Relaxed structures from a DFT study of OOH adsorbed on Ir(111)

They can include metastable forms and reference structures, such as a clean host or a free molecule. Learned potentials proposed many of the starting structures, and made any amorphous part.

A slab (HIr96O2), relaxed in rev-vdW-DF2 with the first 64 atoms held:
99
Lattice="10.9144 0 0 -5.4572 9.4522 0 0 0 27.5" pbc="T T F"
Ir 1.364 0.788 6
Ir 4.093 0.788 6
Ir 6.822 0.788 6
Ir 9.55 0.788 6
Ir 0 3.151 6
Ir 2.729 3.151 6
Ir 5.457 3.151 6
Ir 8.186 3.151 6
Ir -1.364 5.514 6
Ir 1.364 5.514 6
Ir 4.093 5.514 6
Ir 6.822 5.514 6
Ir -2.729 7.877 6
Ir 0 7.877 6
Ir 2.729 7.877 6
Ir 5.457 7.877 6
Ir 0 0 8.228
Ir 2.729 0 8.228
Ir 5.457 0 8.228
Ir 8.186 0 8.228
Ir -1.364 2.363 8.228
Ir 1.364 2.363 8.228
Ir 4.093 2.363 8.228
Ir 6.822 2.363 8.228
Ir -2.729 4.726 8.228
Ir 0 4.726 8.228
Ir 2.729 4.726 8.228
Ir 5.457 4.726 8.228
Ir -4.093 7.089 8.228
Ir -1.364 7.089 8.228
Ir 1.364 7.089 8.228
Ir 4.093 7.089 8.228
Ir 0 1.575 10.456
Ir 2.729 1.575 10.456
Ir 5.457 1.575 10.456
Ir 8.186 1.575 10.456
Ir -1.364 3.938 10.456
Ir 1.364 3.938 10.456
Ir 4.093 3.938 10.456
Ir 6.822 3.938 10.456
Ir -2.729 6.301 10.456
Ir 0 6.301 10.456
Ir 2.729 6.301 10.456
Ir 5.457 6.301 10.456
Ir -4.093 8.665 10.456
Ir -1.364 8.665 10.456
Ir 1.364 8.665 10.456
Ir 4.093 8.665 10.456
Ir 1.364 0.788 12.684
Ir 4.093 0.788 12.684
Ir 6.822 0.788 12.684
Ir 9.55 0.788 12.684
Ir 0 3.151 12.684
Ir 2.729 3.151 12.684
Ir 5.457 3.151 12.684
Ir 8.186 3.151 12.684
Ir -1.364 5.514 12.684
Ir 1.364 5.514 12.684
Ir 4.093 5.514 12.684
Ir 6.822 5.514 12.684
Ir -2.729 7.877 12.684
Ir 0 7.877 12.684
Ir 2.729 7.877 12.684
Ir 5.457 7.877 12.684
Ir 8.194 0.005 14.881
Ir -1.362 2.39 14.929
Ir 1.367 2.365 14.893
Ir 4.097 2.361 14.891
Ir 6.832 2.369 14.887
Ir -0.005 4.717 14.924
Ir 2.731 4.726 14.887
Ir 5.469 4.726 14.895
Ir -4.062 7.068 14.94
Ir -1.389 7.065 14.948
Ir 1.359 7.084 14.89
Ir 4.103 7.09 14.886
Ir -5.456 9.449 14.888
Ir -2.721 9.448 14.897
Ir 0.002 9.444 14.887
Ir -2.704 4.748 14.983
Ir 0.029 1.544 17.07
Ir 8.173 1.547 17.066
Ir 2.744 1.573 17.083
Ir 5.468 1.567 17.084
Ir 1.412 3.932 17.078
Ir 4.1 3.926 17.08
Ir 6.779 3.899 17.072
Ir 0.078 6.313 17.074
Ir 2.748 6.298 17.078
Ir 5.418 6.291 17.073
Ir -4.102 8.703 17.073
Ir -1.332 8.703 17.072
Ir 1.38 8.661 17.075
Ir 4.096 8.664 17.07
Ir -1.33 3.887 17.167
Ir -2.726 6.319 17.246
O -2.704 6.364 19.004
O -1.365 3.803 19.127
H -0.523 4.135 19.496

A slab (HIr96O2), relaxed in rev-vdW-DF2 with the first 64 atoms held:
99
Lattice="10.9144 0 0 -5.4572 9.4522 0 0 0 27.5" pbc="T T F"
Ir 1.364 0.788 6
Ir 4.093 0.788 6
Ir 6.822 0.788 6
Ir 9.55 0.788 6
Ir 0 3.151 6
Ir 2.729 3.151 6
Ir 5.457 3.151 6
Ir 8.186 3.151 6
Ir -1.364 5.514 6
Ir 1.364 5.514 6
Ir 4.093 5.514 6
Ir 6.822 5.514 6
Ir -2.729 7.877 6
Ir 0 7.877 6
Ir 2.729 7.877 6
Ir 5.457 7.877 6
Ir 0 0 8.228
Ir 2.729 0 8.228
Ir 5.457 0 8.228
Ir 8.186 0 8.228
Ir -1.364 2.363 8.228
Ir 1.364 2.363 8.228
Ir 4.093 2.363 8.228
Ir 6.822 2.363 8.228
Ir -2.729 4.726 8.228
Ir 0 4.726 8.228
Ir 2.729 4.726 8.228
Ir 5.457 4.726 8.228
Ir -4.093 7.089 8.228
Ir -1.364 7.089 8.228
Ir 1.364 7.089 8.228
Ir 4.093 7.089 8.228
Ir 0 1.575 10.456
Ir 2.729 1.575 10.456
Ir 5.457 1.575 10.456
Ir 8.186 1.575 10.456
Ir -1.364 3.938 10.456
Ir 1.364 3.938 10.456
Ir 4.093 3.938 10.456
Ir 6.822 3.938 10.456
Ir -2.729 6.301 10.456
Ir 0 6.301 10.456
Ir 2.729 6.301 10.456
Ir 5.457 6.301 10.456
Ir -4.093 8.665 10.456
Ir -1.364 8.665 10.456
Ir 1.364 8.665 10.456
Ir 4.093 8.665 10.456
Ir 1.364 0.788 12.684
Ir 4.093 0.788 12.684
Ir 6.822 0.788 12.684
Ir 9.55 0.788 12.684
Ir 0 3.151 12.684
Ir 2.729 3.151 12.684
Ir 5.457 3.151 12.684
Ir 8.186 3.151 12.684
Ir -1.364 5.514 12.684
Ir 1.364 5.514 12.684
Ir 4.093 5.514 12.684
Ir 6.822 5.514 12.684
Ir -2.729 7.877 12.684
Ir 0 7.877 12.684
Ir 2.729 7.877 12.684
Ir 5.457 7.877 12.684
Ir 5.466 0.003 14.882
Ir -1.36 2.362 14.897
Ir 1.368 2.36 14.891
Ir 4.102 2.363 14.891
Ir 6.826 2.391 14.939
Ir -0.002 4.726 14.889
Ir 2.741 4.726 14.89
Ir 8.158 4.703 14.946
Ir -1.372 7.08 14.888
Ir 1.373 7.088 14.885
Ir 4.111 7.071 14.925
Ir 6.8 7.069 14.941
Ir -5.451 9.448 14.893
Ir -2.726 9.444 14.889
Ir 2.729 9.448 14.889
Ir 5.485 4.721 14.972
Ir 5.442 1.54 17.069
Ir 8.225 1.532 17.073
Ir 0.016 1.569 17.085
Ir 2.739 1.566 17.084
Ir -1.3 3.929 17.076
Ir 1.373 3.929 17.078
Ir 4.035 3.907 17.075
Ir -2.66 6.334 17.07
Ir 0.02 6.3 17.074
Ir 2.706 6.294 17.071
Ir -4.066 8.693 17.074
Ir -1.347 8.664 17.079
Ir 1.372 8.66 17.072
Ir 4.094 8.681 17.072
Ir 6.848 3.91 17.221
Ir 5.464 6.342 17.171
O 6.829 3.974 19.007
O 5.515 6.319 19.108
H 5.97 5.479 19.395

A slab (HIr96O2), relaxed in rev-vdW-DF2 with the first 64 atoms held:
99
Lattice="10.9144 0 0 -5.4572 9.4522 0 0 0 27.5" pbc="T T F"
Ir 1.364 0.788 6
Ir 4.093 0.788 6
Ir 6.822 0.788 6
Ir 9.55 0.788 6
Ir 0 3.151 6
Ir 2.729 3.151 6
Ir 5.457 3.151 6
Ir 8.186 3.151 6
Ir -1.364 5.514 6
Ir 1.364 5.514 6
Ir 4.093 5.514 6
Ir 6.822 5.514 6
Ir -2.729 7.877 6
Ir 0 7.877 6
Ir 2.729 7.877 6
Ir 5.457 7.877 6
Ir 0 0 8.228
Ir 2.729 0 8.228
Ir 5.457 0 8.228
Ir 8.186 0 8.228
Ir -1.364 2.363 8.228
Ir 1.364 2.363 8.228
Ir 4.093 2.363 8.228
Ir 6.822 2.363 8.228
Ir -2.729 4.726 8.228
Ir 0 4.726 8.228
Ir 2.729 4.726 8.228
Ir 5.457 4.726 8.228
Ir -4.093 7.089 8.228
Ir -1.364 7.089 8.228
Ir 1.364 7.089 8.228
Ir 4.093 7.089 8.228
Ir 0 1.575 10.456
Ir 2.729 1.575 10.456
Ir 5.457 1.575 10.456
Ir 8.186 1.575 10.456
Ir -1.364 3.938 10.456
Ir 1.364 3.938 10.456
Ir 4.093 3.938 10.456
Ir 6.822 3.938 10.456
Ir -2.729 6.301 10.456
Ir 0 6.301 10.456
Ir 2.729 6.301 10.456
Ir 5.457 6.301 10.456
Ir -4.093 8.665 10.456
Ir -1.364 8.665 10.456
Ir 1.364 8.665 10.456
Ir 4.093 8.665 10.456
Ir 1.364 0.788 12.684
Ir 4.093 0.788 12.684
Ir 6.822 0.788 12.684
Ir 9.55 0.788 12.684
Ir 0 3.151 12.684
Ir 2.729 3.151 12.684
Ir 5.457 3.151 12.684
Ir 8.186 3.151 12.684
Ir -1.364 5.514 12.684
Ir 1.364 5.514 12.684
Ir 4.093 5.514 12.684
Ir 6.822 5.514 12.684
Ir -2.729 7.877 12.684
Ir 0 7.877 12.684
Ir 2.729 7.877 12.684
Ir 5.457 7.877 12.684
Ir 5.46 0.002 14.887
Ir 9.554 2.35 14.893
Ir 1.367 2.35 14.895
Ir 4.094 2.363 14.892
Ir 6.829 2.36 14.896
Ir -2.723 4.726 14.897
Ir 0.004 4.719 14.879
Ir 2.73 4.725 14.9
Ir 5.462 4.727 14.898
Ir -4.085 7.086 14.903
Ir -1.356 7.095 14.916
Ir 1.367 7.096 14.911
Ir 4.094 7.085 14.903
Ir -2.702 9.436 14.942
Ir 2.709 9.432 14.94
Ir 5.46 9.443 14.909
Ir 0.008 1.567 17.082
Ir 2.733 1.58 17.082
Ir 5.463 1.636 17.055
Ir 8.203 1.577 17.079
Ir -1.353 3.922 17.079
Ir 1.377 3.92 17.078
Ir 4.099 3.942 17.08
Ir 6.842 3.94 17.082
Ir 0.014 6.228 17.054
Ir -2.723 6.284 17.084
Ir 2.746 6.284 17.088
Ir 5.47 6.295 17.087
Ir -4.083 8.649 17.089
Ir 4.107 8.652 17.089
Ir -1.34 8.669 17.155
Ir 1.366 8.673 17.153
O 0.011 8.824 18.799
H 0.084 6.969 19.364
O 0.013 7.825 19.87

A slab (HIr96O2), relaxed in rev-vdW-DF2 with the first 64 atoms held:
99
Lattice="10.9144 0 0 -5.4572 9.4522 0 0 0 27.5" pbc="T T F"
Ir 1.364 0.788 6
Ir 4.093 0.788 6
Ir 6.822 0.788 6
Ir 9.55 0.788 6
Ir 0 3.151 6
Ir 2.729 3.151 6
Ir 5.457 3.151 6
Ir 8.186 3.151 6
Ir -1.364 5.514 6
Ir 1.364 5.514 6
Ir 4.093 5.514 6
Ir 6.822 5.514 6
Ir -2.729 7.877 6
Ir 0 7.877 6
Ir 2.729 7.877 6
Ir 5.457 7.877 6
Ir 0 0 8.228
Ir 2.729 0 8.228
Ir 5.457 0 8.228
Ir 8.186 0 8.228
Ir -1.364 2.363 8.228
Ir 1.364 2.363 8.228
Ir 4.093 2.363 8.228
Ir 6.822 2.363 8.228
Ir -2.729 4.726 8.228
Ir 0 4.726 8.228
Ir 2.729 4.726 8.228
Ir 5.457 4.726 8.228
Ir -4.093 7.089 8.228
Ir -1.364 7.089 8.228
Ir 1.364 7.089 8.228
Ir 4.093 7.089 8.228
Ir 0 1.575 10.456
Ir 2.729 1.575 10.456
Ir 5.457 1.575 10.456
Ir 8.186 1.575 10.456
Ir -1.364 3.938 10.456
Ir 1.364 3.938 10.456
Ir 4.093 3.938 10.456
Ir 6.822 3.938 10.456
Ir -2.729 6.301 10.456
Ir 0 6.301 10.456
Ir 2.729 6.301 10.456
Ir 5.457 6.301 10.456
Ir -4.093 8.665 10.456
Ir -1.364 8.665 10.456
Ir 1.364 8.665 10.456
Ir 4.093 8.665 10.456
Ir 1.364 0.788 12.684
Ir 4.093 0.788 12.684
Ir 6.822 0.788 12.684
Ir 9.55 0.788 12.684
Ir 0 3.151 12.684
Ir 2.729 3.151 12.684
Ir 5.457 3.151 12.684
Ir 8.186 3.151 12.684
Ir -1.364 5.514 12.684
Ir 1.364 5.514 12.684
Ir 4.093 5.514 12.684
Ir 6.822 5.514 12.684
Ir -2.729 7.877 12.684
Ir 0 7.877 12.684
Ir 2.729 7.877 12.684
Ir 5.457 7.877 12.684
Ir 8.19 0.001 14.889
Ir -1.359 2.356 14.884
Ir 1.37 2.352 14.89
Ir 4.097 2.355 14.891
Ir 6.823 2.353 14.883
Ir -2.724 4.737 14.888
Ir -0.001 4.728 14.889
Ir 2.733 4.724 14.891
Ir 5.465 4.727 14.889
Ir -4.086 7.118 14.941
Ir -1.359 7.124 14.945
Ir 1.367 7.086 14.897
Ir 4.099 7.085 14.893
Ir -5.432 9.445 14.926
Ir -0.022 9.434 14.939
Ir -2.71 9.431 14.972
Ir -0.005 1.599 17.072
Ir 2.726 1.641 17.074
Ir 5.481 1.606 17.069
Ir 8.193 1.571 17.072
Ir -1.354 3.922 17.074
Ir 1.376 3.936 17.078
Ir 4.106 3.934 17.085
Ir 6.83 3.924 17.078
Ir -2.722 6.226 17.07
Ir 0.039 6.25 17.076
Ir 2.741 6.29 17.084
Ir 5.445 6.262 17.074
Ir 1.421 8.652 17.073
Ir 4.077 8.655 17.072
Ir -4.129 8.637 17.17
Ir -1.327 8.656 17.222
O -1.392 8.65 19.006
O -4.087 8.599 19.106
H -3.133 8.627 19.394

A slab (HIr96O2), relaxed in rev-vdW-DF2 with the first 64 atoms held:
99
Lattice="10.9144 0 0 -5.4572 9.4522 0 0 0 27.5" pbc="T T F"
Ir 1.364 0.788 6
Ir 4.093 0.788 6
Ir 6.822 0.788 6
Ir 9.55 0.788 6
Ir 0 3.151 6
Ir 2.729 3.151 6
Ir 5.457 3.151 6
Ir 8.186 3.151 6
Ir -1.364 5.514 6
Ir 1.364 5.514 6
Ir 4.093 5.514 6
Ir 6.822 5.514 6
Ir -2.729 7.877 6
Ir 0 7.877 6
Ir 2.729 7.877 6
Ir 5.457 7.877 6
Ir 0 0 8.228
Ir 2.729 0 8.228
Ir 5.457 0 8.228
Ir 8.186 0 8.228
Ir -1.364 2.363 8.228
Ir 1.364 2.363 8.228
Ir 4.093 2.363 8.228
Ir 6.822 2.363 8.228
Ir -2.729 4.726 8.228
Ir 0 4.726 8.228
Ir 2.729 4.726 8.228
Ir 5.457 4.726 8.228
Ir -4.093 7.089 8.228
Ir -1.364 7.089 8.228
Ir 1.364 7.089 8.228
Ir 4.093 7.089 8.228
Ir 0 1.575 10.456
Ir 2.729 1.575 10.456
Ir 5.457 1.575 10.456
Ir 8.186 1.575 10.456
Ir -1.364 3.938 10.456
Ir 1.364 3.938 10.456
Ir 4.093 3.938 10.456
Ir 6.822 3.938 10.456
Ir -2.729 6.301 10.456
Ir 0 6.301 10.456
Ir 2.729 6.301 10.456
Ir 5.457 6.301 10.456
Ir -4.093 8.665 10.456
Ir -1.364 8.665 10.456
Ir 1.364 8.665 10.456
Ir 4.093 8.665 10.456
Ir 1.364 0.788 12.684
Ir 4.093 0.788 12.684
Ir 6.822 0.788 12.684
Ir 9.55 0.788 12.684
Ir 0 3.151 12.684
Ir 2.729 3.151 12.684
Ir 5.457 3.151 12.684
Ir 8.186 3.151 12.684
Ir -1.364 5.514 12.684
Ir 1.364 5.514 12.684
Ir 4.093 5.514 12.684
Ir 6.822 5.514 12.684
Ir -2.729 7.877 12.684
Ir 0 7.877 12.684
Ir 2.729 7.877 12.684
Ir 5.457 7.877 12.684
Ir 8.184 0.002 14.887
Ir -1.339 2.348 14.937
Ir 1.363 2.354 14.91
Ir 4.1 2.361 14.883
Ir 6.834 2.367 14.886
Ir -2.718 4.746 14.925
Ir 0.005 4.723 14.897
Ir 2.73 4.724 14.888
Ir 5.469 4.73 14.89
Ir -4.079 7.118 14.946
Ir -1.36 7.091 14.892
Ir 1.365 7.087 14.897
Ir 4.099 7.087 14.891
Ir -5.446 9.444 14.91
Ir -2.727 9.446 14.899
Ir -0.012 9.441 14.916
Ir 2.787 1.637 17.049
Ir -0.009 1.568 17.132
Ir 5.472 1.568 17.072
Ir 8.172 1.571 17.076
Ir -1.354 3.939 17.08
Ir 1.384 3.938 17.084
Ir 4.116 3.934 17.08
Ir 6.832 3.941 17.076
Ir 0.056 6.267 17.085
Ir 2.738 6.287 17.083
Ir 5.418 6.266 17.074
Ir 4.041 8.632 17.055
Ir 1.359 8.661 17.075
Ir -2.701 6.251 17.154
Ir -4.165 8.669 17.23
Ir -1.312 8.675 17.156
O -2.673 7.847 18.42
O 0.586 0.483 18.857
H 1.36 0.901 19.294

A slab (HIr96O2), relaxed in rev-vdW-DF2 with the first 64 atoms held:
99
Lattice="10.9144 0 0 -5.4572 9.4522 0 0 0 27.5" pbc="T T F"
Ir 1.364 0.788 6
Ir 4.093 0.788 6
Ir 6.822 0.788 6
Ir 9.55 0.788 6
Ir 0 3.151 6
Ir 2.729 3.151 6
Ir 5.457 3.151 6
Ir 8.186 3.151 6
Ir -1.364 5.514 6
Ir 1.364 5.514 6
Ir 4.093 5.514 6
Ir 6.822 5.514 6
Ir -2.729 7.877 6
Ir 0 7.877 6
Ir 2.729 7.877 6
Ir 5.457 7.877 6
Ir 0 0 8.228
Ir 2.729 0 8.228
Ir 5.457 0 8.228
Ir 8.186 0 8.228
Ir -1.364 2.363 8.228
Ir 1.364 2.363 8.228
Ir 4.093 2.363 8.228
Ir 6.822 2.363 8.228
Ir -2.729 4.726 8.228
Ir 0 4.726 8.228
Ir 2.729 4.726 8.228
Ir 5.457 4.726 8.228
Ir -4.093 7.089 8.228
Ir -1.364 7.089 8.228
Ir 1.364 7.089 8.228
Ir 4.093 7.089 8.228
Ir 0 1.575 10.456
Ir 2.729 1.575 10.456
Ir 5.457 1.575 10.456
Ir 8.186 1.575 10.456
Ir -1.364 3.938 10.456
Ir 1.364 3.938 10.456
Ir 4.093 3.938 10.456
Ir 6.822 3.938 10.456
Ir -2.729 6.301 10.456
Ir 0 6.301 10.456
Ir 2.729 6.301 10.456
Ir 5.457 6.301 10.456
Ir -4.093 8.665 10.456
Ir -1.364 8.665 10.456
Ir 1.364 8.665 10.456
Ir 4.093 8.665 10.456
Ir 1.364 0.788 12.684
Ir 4.093 0.788 12.684
Ir 6.822 0.788 12.684
Ir 9.55 0.788 12.684
Ir 0 3.151 12.684
Ir 2.729 3.151 12.684
Ir 5.457 3.151 12.684
Ir 8.186 3.151 12.684
Ir -1.364 5.514 12.684
Ir 1.364 5.514 12.684
Ir 4.093 5.514 12.684
Ir 6.822 5.514 12.684
Ir -2.729 7.877 12.684
Ir 0 7.877 12.684
Ir 2.729 7.877 12.684
Ir 5.457 7.877 12.684
Ir -1.361 2.361 14.899
Ir 1.37 2.361 14.898
Ir 4.096 2.361 14.898
Ir 6.827 2.362 14.9
Ir -2.724 4.725 14.907
Ir -0.001 4.725 14.901
Ir 2.732 4.724 14.898
Ir 5.466 4.724 14.899
Ir -4.067 7.071 14.938
Ir -1.382 7.07 14.94
Ir 1.364 7.088 14.895
Ir 4.101 7.088 14.896
Ir -5.451 9.445 14.9
Ir -2.724 9.447 14.9
Ir 0.002 9.444 14.895
Ir 2.732 9.449 14.893
Ir 0.011 1.57 17.082
Ir 2.741 1.571 17.084
Ir 5.471 1.57 17.084
Ir 8.197 1.57 17.079
Ir -1.336 3.914 17.077
Ir 1.38 3.932 17.084
Ir 4.102 3.931 17.082
Ir 6.816 3.92 17.075
Ir 0.045 6.292 17.076
Ir 2.742 6.296 17.083
Ir 5.439 6.289 17.078
Ir -4.093 8.685 17.079
Ir -1.343 8.683 17.077
Ir 1.377 8.66 17.078
Ir 4.099 8.662 17.079
Ir -2.718 6.31 17.202
O -2.699 6.303 19.14
O -2.693 4.935 19.689
H -2.696 5.146 20.649
